Relaxed crystal structures

Al2Ti5N3 (R-3m), relaxed in r2SCAN:
{"group": "R-3m", "cell": {"a": 2.98, "c": 48.135}, "sites": [["Al", "6c", 0, 0, 0.0959], ["Ti", "3a", 0, 0, 0], ["Ti", "6c", 0, 0, 0.1909], ["Ti", "6c", 0, 0, 0.2837], ["N", "3b", 0, 0, 0.5], ["N", "6c", 0, 0, 0.3592]]}
